Relaxed structures: CuAu(101) on Ta-ended TaN(0001) (tungsten carbide structure)

The metal film is strained to fit the substrate, and the learned potential PET-MAD placed it. DFT then relaxed the substrate's upper half and the film's two nearest planes, with the rest of the film rigid.

The strained film alone (28 Au and 28 Cu atoms), relaxed in r2SCAN+rVV10:
56
Lattice="4.3948 -2.5373 0 8.7895 15.2238 0 0 0 27.0038" pbc="T T F"
Au 3.615 -1.751 14.725
Au 3.607 1.142 14.714
Au 3.622 4.037 14.732
Au 8.004 4.402 14.716
Au 8.008 7.313 14.736
Au 7.962 10.212 14.716
Au 8.007 13.112 14.735
Cu 1.389 -0.517 14.786
Cu 5.788 -0.121 14.783
Cu 5.794 2.753 14.78
Cu 5.789 5.668 14.799
Cu 5.772 8.538 14.777
Cu 10.164 8.963 14.764
Cu 10.172 11.807 14.798
Cu 3.918 -0.297 16.943
Cu 3.908 2.598 16.933
Cu 3.906 5.518 16.944
Cu 8.315 5.846 16.945
Cu 8.306 8.766 16.945
Cu 8.309 11.66 16.929
Au 1.694 0.951 16.986
Au 6.085 1.318 16.999
Au 6.069 4.216 16.984
Au 6.098 7.108 17.006
Au 6.079 10.009 16.986
Au 10.482 10.37 17
Cu 12.706 12.025 16.954
Au 10.483 13.272 16.992
Au 3.599 -1.764 19.188
Cu 1.402 -0.496 19.188
Au 3.599 1.136 19.188
Cu 1.402 2.404 19.188
Cu 5.796 2.767 19.188
Au 3.599 4.035 19.188
Au 7.994 4.398 19.188
Cu 5.796 5.666 19.188
Au 7.994 7.298 19.188
Cu 5.797 8.566 19.188
Cu 10.191 8.929 19.188
Au 7.994 10.197 19.188
Cu 10.191 11.829 19.188
Au 7.994 13.097 19.188
Cu 3.131 -0.353 21.404
Au 0.933 0.916 21.404
Au 5.328 1.278 21.404
Cu 3.131 2.547 21.404
Cu 7.526 2.909 21.404
Au 5.328 4.178 21.404
Cu 7.525 5.809 21.404
Au 5.328 7.078 21.404
Au 9.723 7.44 21.404
Cu 7.525 8.709 21.404
Au 9.723 10.34 21.404
Cu 7.526 11.609 21.404
Cu 11.92 11.971 21.404
Au 9.723 13.24 21.404

The substrate's slab alone (36 N and 36 Ta atoms), relaxed in r2SCAN+rVV10:
72
Lattice="4.3948 -2.5373 0 8.7895 15.2238 0 0 0 27.0038" pbc="T T F"
N 2.931 -1.691 5.5
N 1.466 0.846 5.5
N 4.396 0.846 5.5
N 2.931 3.384 5.5
N 5.861 3.383 5.5
N 4.396 5.921 5.5
N 7.325 5.921 5.5
N 5.861 8.458 5.5
N 8.79 8.458 5.5
N 7.325 10.995 5.5
N 10.255 10.995 5.5
N 8.79 13.533 5.5
Ta 0 0 6.539
Ta 2.93 0 6.539
Ta 1.465 2.537 6.539
Ta 4.395 2.537 6.539
Ta 2.93 5.074 6.539
Ta 5.86 5.074 6.539
Ta 4.395 7.612 6.539
Ta 7.325 7.612 6.539
Ta 5.86 10.149 6.539
Ta 8.79 10.149 6.539
Ta 7.325 12.686 6.539
Ta 10.255 12.686 6.539
N 2.93 -1.692 8.089
N 1.465 0.846 8.089
N 4.395 0.846 8.089
N 2.93 3.383 8.089
N 5.86 3.383 8.089
N 4.395 5.92 8.089
N 7.325 5.92 8.089
N 5.86 8.458 8.089
N 8.79 8.458 8.089
N 7.325 10.995 8.089
N 10.254 10.995 8.089
N 8.79 13.532 8.089
Ta 0 -0.001 9.497
Ta 2.93 -0.001 9.497
Ta 1.465 2.537 9.497
Ta 4.394 2.537 9.497
Ta 2.93 5.074 9.497
Ta 5.859 5.074 9.497
Ta 4.395 7.611 9.497
Ta 7.324 7.611 9.497
Ta 5.859 10.149 9.497
Ta 8.789 10.149 9.497
Ta 7.324 12.686 9.497
Ta 10.254 12.686 9.497
N 2.93 -1.692 10.913
N 1.465 0.845 10.913
N 4.395 0.845 10.913
N 2.93 3.383 10.913
N 5.86 3.383 10.913
N 4.395 5.92 10.913
N 7.325 5.92 10.913
N 5.86 8.457 10.913
N 8.79 8.457 10.913
N 7.325 10.995 10.913
N 10.255 10.995 10.913
N 8.79 13.532 10.913
Ta 2.926 -0.003 12.369
Ta 5.856 -0.003 12.369
Ta 4.392 2.534 12.369
Ta 7.321 2.534 12.369
Ta 5.857 5.072 12.369
Ta 8.786 5.071 12.369
Ta 7.321 7.609 12.369
Ta 10.251 7.609 12.369
Ta 8.786 10.146 12.369
Ta 11.716 10.146 12.369
Ta 10.251 12.683 12.369
Ta 13.181 12.684 12.369

The strained film alone (28 Au and 28 Cu atoms), relaxed in r2SCAN+rVV10:
56
Lattice="4.3948 -2.5373 0 8.7895 15.2238 0 0 0 27.0038" pbc="T T F"
Au 3.091 -1.488 14.666
Cu 0.907 -0.209 14.718
Cu 5.302 0.154 14.718
Au 3.091 1.412 14.666
Cu 5.302 3.053 14.718
Au 3.091 4.312 14.666
Au 7.486 4.674 14.666
Cu 5.302 5.953 14.718
Au 7.486 7.574 14.666
Cu 5.302 8.853 14.718
Cu 9.697 9.215 14.718
Au 7.486 10.474 14.666
Au 11.881 10.836 14.666
Cu 9.697 12.115 14.718
Cu 2.919 -0.037 16.885
Au 0.725 1.236 16.933
Au 5.119 1.598 16.933
Cu 2.919 2.863 16.886
Cu 7.314 3.225 16.886
Au 5.119 4.498 16.933
Cu 7.314 6.125 16.886
Au 5.119 7.398 16.933
Au 9.514 7.76 16.933
Cu 7.314 9.025 16.885
Au 9.514 10.66 16.933
Cu 7.314 11.925 16.886
Cu 11.708 12.287 16.886
Au 9.514 13.56 16.933
Au 2.809 -1.488 19.126
Cu 0.612 -0.219 19.126
Cu 5.006 0.143 19.126
Au 2.809 1.412 19.126
Cu 5.006 3.043 19.126
Au 2.809 4.312 19.126
Au 7.204 4.674 19.126
Cu 5.006 5.943 19.126
Cu 9.401 6.305 19.126
Au 7.204 7.574 19.126
Cu 9.401 9.205 19.126
Au 7.204 10.474 19.126
Au 11.598 10.836 19.126
Cu 9.401 12.105 19.126
Au 4.538 -1.345 21.342
Cu 2.341 -0.077 21.342
Au 4.538 1.554 21.342
Cu 2.341 2.823 21.342
Cu 6.735 3.185 21.342
Au 4.538 4.454 21.342
Cu 6.735 6.085 21.342
Au 4.538 7.354 21.342
Au 8.933 7.716 21.342
Cu 6.735 8.985 21.342
Cu 11.13 9.347 21.342
Au 8.933 10.616 21.342
Cu 11.13 12.247 21.342
Au 8.933 13.516 21.342
